Relaxed surfaces of Ti4SiN3 (P63/mmc)

Miller indices refer to the conventional cell with roughly a = 3.0 Å, c = 22.6 Å. A slab's termination, or an adsorbate's site, needn't be the most stable one. Unless it was free, the lattice is the bulk crystal's, which may come from another functional.

A (0001) slab with O added as an adsorbate (N42OSi14Ti56), relaxed in r2SCAN with the first 56 atoms held:
113
Lattice="-1.4949 7.768 0 -7.4747 2.5893 0 0 0 35.1883" pbc="T T F"
Si -1.495 0.863 5.963
Si -5.98 3.452 5.963
Si -2.99 3.452 5.963
Si -7.475 6.042 5.963
Si -4.485 6.042 5.963
Si -1.495 6.042 5.963
Si -5.98 8.631 5.963
Ti 0 0 8.126
Ti -4.485 2.589 8.126
Ti -1.495 2.589 8.126
Ti -5.98 5.179 8.126
Ti -2.99 5.179 8.126
Ti -7.475 7.768 8.126
Ti -4.485 7.768 8.126
N -2.99 1.726 9.262
N -7.475 4.316 9.262
N -4.485 4.316 9.262
N -1.495 4.316 9.262
N -5.98 6.905 9.262
N -2.99 6.905 9.262
N -7.475 9.494 9.262
Ti -1.495 0.863 10.484
Ti -5.98 3.452 10.484
Ti -2.99 3.452 10.484
Ti -7.475 6.042 10.484
Ti -4.485 6.042 10.484
Ti -1.495 6.042 10.484
Ti -5.98 8.631 10.484
N 0 0 11.726
N -4.485 2.589 11.726
N -1.495 2.589 11.726
N -5.98 5.179 11.726
N -2.99 5.179 11.726
N -7.475 7.768 11.726
N -4.485 7.768 11.726
Ti -2.99 1.726 12.969
Ti -7.475 4.316 12.969
Ti -4.485 4.316 12.969
Ti -1.495 4.316 12.969
Ti -5.98 6.905 12.969
Ti -2.99 6.905 12.969
Ti -7.475 9.494 12.969
N -1.495 0.863 14.175
N -5.98 3.452 14.175
N -2.99 3.452 14.175
N -7.475 6.042 14.175
N -4.485 6.042 14.175
N -1.495 6.042 14.175
N -5.98 8.631 14.175
Ti 0 0 15.336
Ti -4.485 2.589 15.336
Ti -1.495 2.589 15.336
Ti -5.98 5.179 15.336
Ti -2.99 5.179 15.336
Ti -7.475 7.768 15.336
Ti -4.485 7.768 15.336
Si -2.99 1.725 17.354
Si -7.476 4.316 17.354
Si -4.485 4.316 17.354
Si -1.495 4.314 17.354
Si -5.978 6.906 17.354
Si -2.989 6.905 17.354
Si -7.476 9.495 17.354
Ti -7.474 2.592 19.377
Ti -4.487 2.588 19.376
Ti -1.497 2.589 19.377
Ti -5.98 5.181 19.376
Ti -2.988 5.178 19.376
Ti -7.475 7.768 19.37
Ti -4.483 7.766 19.377
N -1.495 0.863 20.548
N -5.981 3.453 20.544
N -2.99 3.451 20.544
N -7.474 6.041 20.546
N -4.484 6.043 20.544
N -1.496 6.042 20.546
N -5.979 8.632 20.546
Ti -2.989 1.729 21.749
Ti -7.473 4.313 21.749
Ti -4.485 4.316 21.736
Ti -1.494 4.316 21.745
Ti -5.981 6.905 21.745
Ti -2.993 6.905 21.749
Ti -7.475 9.493 21.745
N -4.484 2.588 22.981
N -1.493 2.587 22.981
N -5.982 5.178 22.981
N -2.989 5.181 22.981
N -7.475 7.768 22.987
N -4.484 7.77 22.981
N -1.497 7.768 22.981
Ti -5.98 3.444 24.231
Ti -2.982 3.456 24.231
Ti -7.496 6.048 24.238
Ti -4.492 6.046 24.231
Ti -1.479 6.057 24.238
Ti -5.974 8.61 24.238
Ti -1.495 0.863 24.255
N -4.485 4.316 25.43
N -2.993 1.728 25.463
N -7.472 4.317 25.463
N -1.489 4.32 25.46
N -5.986 6.908 25.46
N -2.99 6.901 25.463
N -7.474 9.487 25.46
Ti -4.523 2.605 26.524
Ti -2.985 5.138 26.524
Ti -5.947 5.203 26.524
Ti -7.475 7.768 26.55
Ti -0.059 0.029 26.653
Ti -1.491 2.523 26.653
Ti -4.43 7.805 26.653
O -1.495 0.863 27.707

A (0001) slab with O added as an adsorbate (N42OSi14Ti56), relaxed in r2SCAN with the first 56 atoms held:
113
Lattice="-1.4949 7.768 0 -7.4747 2.5893 0 0 0 35.1883" pbc="T T F"
Si -1.495 0.863 5.963
Si -5.98 3.452 5.963
Si -2.99 3.452 5.963
Si -7.475 6.042 5.963
Si -4.485 6.042 5.963
Si -1.495 6.042 5.963
Si -5.98 8.631 5.963
Ti 0 0 8.126
Ti -4.485 2.589 8.126
Ti -1.495 2.589 8.126
Ti -5.98 5.179 8.126
Ti -2.99 5.179 8.126
Ti -7.475 7.768 8.126
Ti -4.485 7.768 8.126
N -2.99 1.726 9.262
N -7.475 4.316 9.262
N -4.485 4.316 9.262
N -1.495 4.316 9.262
N -5.98 6.905 9.262
N -2.99 6.905 9.262
N -7.475 9.494 9.262
Ti -1.495 0.863 10.484
Ti -5.98 3.452 10.484
Ti -2.99 3.452 10.484
Ti -7.475 6.042 10.484
Ti -4.485 6.042 10.484
Ti -1.495 6.042 10.484
Ti -5.98 8.631 10.484
N 0 0 11.726
N -4.485 2.589 11.726
N -1.495 2.589 11.726
N -5.98 5.179 11.726
N -2.99 5.179 11.726
N -7.475 7.768 11.726
N -4.485 7.768 11.726
Ti -2.99 1.726 12.969
Ti -7.475 4.316 12.969
Ti -4.485 4.316 12.969
Ti -1.495 4.316 12.969
Ti -5.98 6.905 12.969
Ti -2.99 6.905 12.969
Ti -7.475 9.494 12.969
N -1.495 0.863 14.175
N -5.98 3.452 14.175
N -2.99 3.452 14.175
N -7.475 6.042 14.175
N -4.485 6.042 14.175
N -1.495 6.042 14.175
N -5.98 8.631 14.175
Ti 0 0 15.336
Ti -4.485 2.589 15.336
Ti -1.495 2.589 15.336
Ti -5.98 5.179 15.336
Ti -2.99 5.179 15.336
Ti -7.475 7.768 15.336
Ti -4.485 7.768 15.336
Si -2.99 1.726 17.354
Si -7.476 4.318 17.354
Si -4.486 4.313 17.354
Si -1.496 4.316 17.354
Si -5.977 6.905 17.354
Si -2.989 6.905 17.354
Si -7.475 9.493 17.354
Ti -7.474 2.59 19.376
Ti -4.486 2.587 19.376
Ti -1.497 2.591 19.376
Ti -5.98 5.179 19.38
Ti -2.991 5.179 19.376
Ti -7.474 7.767 19.376
Ti -4.482 7.769 19.376
N -1.496 0.863 20.549
N -5.978 3.454 20.546
N -2.989 3.452 20.549
N -7.474 6.039 20.546
N -4.487 6.043 20.546
N -1.495 6.042 20.544
N -5.98 8.632 20.549
Ti -7.473 4.316 21.742
Ti -4.486 4.317 21.742
Ti -1.485 4.316 21.742
Ti -5.98 6.904 21.742
Ti -2.994 6.896 21.742
Ti -7.48 9.502 21.742
Ti -2.99 1.726 21.754
N -7.469 2.591 22.979
N -4.486 2.59 22.979
N -1.494 2.59 22.979
N -5.98 5.179 22.989
N -2.994 5.183 22.979
N -7.477 7.762 22.979
N -4.485 7.766 22.979
Ti -1.468 0.85 24.238
Ti -2.992 3.482 24.238
Ti -1.495 6.042 24.232
Ti -6.004 8.614 24.238
Ti -5.952 3.44 24.258
Ti -7.499 6.024 24.258
Ti -4.488 6.072 24.258
N -2.99 1.726 25.314
N -7.472 4.311 25.467
N -4.482 4.32 25.467
N -1.504 4.307 25.47
N -5.985 6.905 25.467
N -2.993 6.917 25.47
N -7.463 9.491 25.47
Ti -5.98 5.179 26.549
Ti -2.994 5.204 26.54
Ti -7.495 7.752 26.54
Ti -8.945 10.348 26.54
Ti -4.401 2.546 26.647
Ti -1.574 2.538 26.647
Ti -4.489 7.862 26.647
O -2.99 1.726 27.76
